Relaxed structures from a DFT study of the reaction CHCO* → CHC* + O* on Rh(111) precovered with 6.0 O per nm²

They can include metastable forms and reference structures, such as a clean host or a free molecule. Learned potentials proposed many of the starting structures, and made any amorphous part.

A slab (O6Rh64), relaxed in rev-vdW-DF2 with the first 32 atoms held:
70
Lattice="10.7803 0 0 -5.3901 9.336 0 0 0 22.5" pbc="T T F"
Rh 0 1.556 6
Rh 2.695 1.556 6
Rh 5.39 1.556 6
Rh 8.085 1.556 6
Rh -1.347 3.89 6
Rh 1.347 3.89 6
Rh 4.043 3.89 6
Rh 6.738 3.89 6
Rh -2.695 6.224 6
Rh 0 6.224 6
Rh 2.695 6.224 6
Rh 5.39 6.224 6
Rh -4.043 8.558 6
Rh -1.348 8.558 6
Rh 1.348 8.558 6
Rh 4.043 8.558 6
Rh 1.347 0.778 8.2
Rh 4.043 0.778 8.2
Rh 6.738 0.778 8.2
Rh 9.433 0.778 8.2
Rh 0 3.112 8.2
Rh 2.695 3.112 8.2
Rh 5.39 3.112 8.2
Rh 8.085 3.112 8.2
Rh -1.347 5.446 8.2
Rh 1.347 5.446 8.2
Rh 4.043 5.446 8.2
Rh 6.738 5.446 8.2
Rh -2.695 7.78 8.2
Rh 0 7.78 8.2
Rh 2.695 7.78 8.2
Rh 5.39 7.78 8.2
Rh 5.384 0.005 10.328
Rh 8.09 0.005 10.339
Rh 8.078 4.674 10.343
Rh 1.345 6.997 10.332
Rh 6.74 6.991 10.348
Rh 2.69 0 10.382
Rh -1.349 2.343 10.36
Rh 1.357 2.341 10.406
Rh 4.042 2.341 10.356
Rh 6.72 2.357 10.405
Rh 0.001 4.662 10.379
Rh 2.696 4.668 10.357
Rh 5.393 4.67 10.38
Rh -1.359 6.993 10.416
Rh 4.052 6.976 10.405
Rh 5.392 9.33 10.359
Rh -0.049 1.538 12.533
Rh 8.079 1.524 12.521
Rh 1.392 8.585 12.512
Rh 4.004 8.569 12.522
Rh 5.427 1.504 12.591
Rh -1.36 3.852 12.554
Rh 4.029 3.885 12.639
Rh 0.014 6.275 12.568
Rh 2.664 6.288 12.591
Rh -4.09 8.589 12.557
Rh -1.298 8.551 12.56
Rh 2.665 1.514 12.694
Rh 6.719 3.82 12.702
Rh 1.285 3.894 12.703
Rh 5.33 6.246 12.706
Rh -2.626 6.27 12.706
O -2.595 4.598 13.85
O -4.057 7.151 13.847
O 4.133 0.7 13.86
O 2.666 3.1 13.877
O 5.331 4.643 13.895
O 1.32 5.578 13.868
